Relaxed structures from a DFT study of a single Cu adatom on Cu(111) with Ag in a quarter of its top layer

They can include metastable forms and reference structures, such as a clean host or a free molecule. Learned potentials proposed many of the starting structures, and made any amorphous part.

A clean slab (Ag4Cu60), relaxed in r2SCAN+rVV10 with the first 32 atoms held:
64
Lattice="10.0709 0 0 5.0354 8.7217 0 0 0 21.7" pbc="T T F"
Cu 1.259 0.727 2
Cu 3.777 0.727 2
Cu 6.294 0.727 2
Cu 8.812 0.727 2
Cu 2.518 2.907 2
Cu 5.035 2.907 2
Cu 7.553 2.907 2
Cu 10.071 2.907 2
Cu 3.777 5.088 2
Cu 6.294 5.088 2
Cu 8.812 5.088 2
Cu 11.33 5.088 2
Cu 5.035 7.268 2
Cu 7.553 7.268 2
Cu 10.071 7.268 2
Cu 12.589 7.268 2
Cu 2.518 1.454 4.056
Cu 5.035 1.454 4.056
Cu 7.553 1.454 4.056
Cu 10.071 1.454 4.056
Cu 3.777 3.634 4.056
Cu 6.294 3.634 4.056
Cu 8.812 3.634 4.056
Cu 11.33 3.634 4.056
Cu 5.035 5.814 4.056
Cu 7.553 5.814 4.056
Cu 10.071 5.814 4.056
Cu 12.589 5.814 4.056
Cu 6.294 7.995 4.056
Cu 8.812 7.995 4.056
Cu 11.33 7.995 4.056
Cu 13.848 7.995 4.056
Cu 0.006 0.004 6.091
Cu 2.511 0.004 6.091
Cu 5.042 0.004 6.091
Cu 7.547 0.004 6.091
Cu 1.259 2.173 6.091
Cu 3.777 2.18 6.077
Cu 6.294 2.173 6.091
Cu 8.812 2.18 6.077
Cu 2.524 4.364 6.091
Cu 5.029 4.364 6.091
Cu 7.559 4.364 6.091
Cu 10.065 4.364 6.091
Cu 3.777 6.534 6.091
Cu 6.294 6.541 6.077
Cu 8.812 6.534 6.091
Cu 11.33 6.541 6.077
Cu 3.777 0.727 8.104
Cu 8.812 0.727 8.104
Cu 2.518 2.907 8.104
Cu 5.035 2.907 8.104
Cu 7.554 2.907 8.104
Cu 10.07 2.907 8.104
Cu 6.294 5.088 8.104
Cu 11.33 5.088 8.104
Cu 5.036 7.268 8.104
Cu 7.553 7.268 8.104
Cu 10.071 7.268 8.104
Cu 12.588 7.268 8.104
Ag 1.259 0.727 8.508
Ag 6.294 0.727 8.508
Ag 3.777 5.088 8.508
Ag 8.812 5.088 8.508

A clean slab (Ag4Cu60), relaxed in PBEsol with the first 32 atoms held:
64
Lattice="10.08 0 0 5.04 8.7295 0 0 0 21.7195" pbc="T T F"
Cu 1.26 0.727 2.002
Cu 3.78 0.727 2.002
Cu 6.3 0.727 2.002
Cu 8.82 0.727 2.002
Cu 2.52 2.91 2.002
Cu 5.04 2.91 2.002
Cu 7.56 2.91 2.002
Cu 10.08 2.91 2.002
Cu 3.78 5.092 2.002
Cu 6.3 5.092 2.002
Cu 8.82 5.092 2.002
Cu 11.34 5.092 2.002
Cu 5.04 7.275 2.002
Cu 7.56 7.275 2.002
Cu 10.08 7.275 2.002
Cu 12.6 7.275 2.002
Cu 2.52 1.455 4.059
Cu 5.04 1.455 4.059
Cu 7.56 1.455 4.059
Cu 10.08 1.455 4.059
Cu 3.78 3.637 4.059
Cu 6.3 3.637 4.059
Cu 8.82 3.637 4.059
Cu 11.34 3.637 4.059
Cu 5.04 5.82 4.059
Cu 7.56 5.82 4.059
Cu 10.08 5.82 4.059
Cu 12.6 5.82 4.059
Cu 6.3 8.002 4.059
Cu 8.82 8.002 4.059
Cu 11.34 8.002 4.059
Cu 13.86 8.002 4.059
Cu 0.005 0.003 6.094
Cu 2.515 0.003 6.094
Cu 5.045 0.003 6.094
Cu 7.555 0.003 6.094
Cu 1.26 2.177 6.094
Cu 3.78 2.182 6.084
Cu 6.3 2.177 6.094
Cu 8.82 2.182 6.084
Cu 2.525 4.367 6.094
Cu 5.035 4.367 6.094
Cu 7.565 4.367 6.094
Cu 10.075 4.367 6.094
Cu 3.78 6.542 6.094
Cu 6.3 6.547 6.084
Cu 8.82 6.542 6.094
Cu 11.34 6.547 6.084
Cu 3.78 0.728 8.114
Cu 8.82 0.728 8.114
Cu 2.52 2.91 8.114
Cu 5.04 2.91 8.114
Cu 7.56 2.91 8.114
Cu 10.08 2.91 8.114
Cu 6.3 5.093 8.114
Cu 11.34 5.093 8.114
Cu 5.04 7.274 8.114
Cu 7.56 7.274 8.114
Cu 10.08 7.274 8.114
Cu 12.6 7.274 8.114
Ag 1.26 0.727 8.459
Ag 6.3 0.727 8.459
Ag 3.78 5.092 8.459
Ag 8.82 5.092 8.459

A clean slab (Ag4Cu60), relaxed in RPBE with the first 32 atoms held:
64
Lattice="10.3891 0 0 5.1946 8.9972 0 0 0 22.3857" pbc="T T F"
Cu 1.299 0.75 2.063
Cu 3.896 0.75 2.063
Cu 6.493 0.75 2.063
Cu 9.091 0.75 2.063
Cu 2.597 2.999 2.063
Cu 5.194 2.999 2.063
Cu 7.792 2.999 2.063
Cu 10.389 2.999 2.063
Cu 3.896 5.248 2.063
Cu 6.493 5.248 2.063
Cu 9.091 5.248 2.063
Cu 11.688 5.248 2.063
Cu 5.195 7.498 2.063
Cu 7.792 7.498 2.063
Cu 10.389 7.498 2.063
Cu 12.986 7.498 2.063
Cu 2.597 1.5 4.184
Cu 5.195 1.5 4.184
Cu 7.792 1.5 4.184
Cu 10.389 1.5 4.184
Cu 3.896 3.749 4.184
Cu 6.493 3.749 4.184
Cu 9.091 3.749 4.184
Cu 11.688 3.749 4.184
Cu 5.195 5.998 4.184
Cu 7.792 5.998 4.184
Cu 10.389 5.998 4.184
Cu 12.986 5.998 4.184
Cu 6.493 8.248 4.184
Cu 9.091 8.248 4.184
Cu 11.688 8.248 4.184
Cu 14.285 8.248 4.184
Cu 0.006 0.004 6.277
Cu 2.591 0.004 6.277
Cu 5.201 0.004 6.277
Cu 7.786 0.004 6.277
Cu 1.299 2.242 6.277
Cu 3.896 2.249 6.264
Cu 6.493 2.242 6.277
Cu 9.091 2.249 6.264
Cu 2.603 4.502 6.277
Cu 5.188 4.502 6.277
Cu 7.798 4.502 6.277
Cu 10.383 4.502 6.277
Cu 3.896 6.741 6.277
Cu 6.493 6.748 6.264
Cu 9.091 6.741 6.277
Cu 11.688 6.748 6.264
Cu 3.896 0.75 8.351
Cu 9.091 0.75 8.351
Cu 2.598 2.999 8.351
Cu 5.194 2.999 8.351
Cu 7.792 2.999 8.351
Cu 10.389 2.999 8.351
Cu 6.493 5.249 8.351
Cu 11.688 5.249 8.351
Cu 5.195 7.497 8.351
Cu 7.791 7.497 8.351
Cu 10.39 7.497 8.351
Cu 12.986 7.497 8.351
Ag 1.299 0.75 8.782
Ag 6.493 0.75 8.782
Ag 3.896 5.248 8.782
Ag 9.091 5.248 8.782
